Relaxed crystal structures

Sc5TeS5 (C2/m), relaxed in r2SCAN:
{"group": "C2/m", "cell": {"a": 11.814, "b": 5.367, "c": 7.562, "beta": 108.24}, "sites": [["Sc", "2a", 0, 0, 0], ["Sc", "4i", 0.3265, 0, 0.6415], ["Sc", "4i", 0.331, 0, 0.1893], ["Te", "2b", 0, 0.5, 0], ["S", "2d", 0, 0.5, 0.5], ["S", "4i", 0.1622, 0, 0.3319], ["S", "4i", 0.1746, 0, 0.8442]]}

Sc5Te5Se (C2/m), relaxed in r2SCAN:
{"group": "C2/m", "cell": {"a": 12.922, "b": 5.811, "c": 8.162, "beta": 108.56}, "sites": [["Sc", "2a", 0, 0, 0], ["Sc", "4i", 0.3455, 0, 0.6833], ["Sc", "4i", 0.3434, 0, 0.1605], ["Se", "2b", 0, 0.5, 0], ["Te", "2d", 0, 0.5, 0.5], ["Te", "4i", 0.1708, 0, 0.3349], ["Te", "4i", 0.1656, 0, 0.8279]]}

Y5TeS5 (C2/m), relaxed in r2SCAN:
{"group": "C2/m", "cell": {"a": 12.537, "b": 5.671, "c": 8.022, "beta": 108.32}, "sites": [["Y", "2a", 0, 0, 0], ["Y", "4i", 0.3279, 0, 0.6467], ["Y", "4i", 0.3327, 0, 0.186], ["Te", "2b", 0, 0.5, 0], ["S", "2d", 0, 0.5, 0.5], ["S", "4i", 0.1636, 0, 0.332], ["S", "4i", 0.1744, 0, 0.8436]]}

Y5SeS5 (C2/m), relaxed in r2SCAN:
{"group": "C2/m", "cell": {"a": 12.415, "b": 5.556, "c": 7.875, "beta": 108.26}, "sites": [["Y", "2a", 0, 0, 0], ["Y", "4i", 0.3322, 0, 0.6562], ["Y", "4i", 0.3378, 0, 0.1794], ["Se", "2b", 0, 0.5, 0], ["S", "2d", 0, 0.5, 0.5], ["S", "4i", 0.1663, 0, 0.3316], ["S", "4i", 0.1724, 0, 0.8412]]}

Sc5Se6 (C2/m), relaxed in r2SCAN:
{"group": "C2/m", "cell": {"a": 12.133, "b": 5.445, "c": 7.668, "beta": 108.22}, "sites": [["Sc", "2a", 0, 0, 0], ["Sc", "4i", 0.3354, 0, 0.6615], ["Sc", "4i", 0.3389, 0, 0.1748], ["Se", "2b", 0, 0.5, 0], ["Se", "2d", 0, 0.5, 0.5], ["Se", "4i", 0.1657, 0, 0.3334], ["Se", "4i", 0.1699, 0, 0.8365]]}
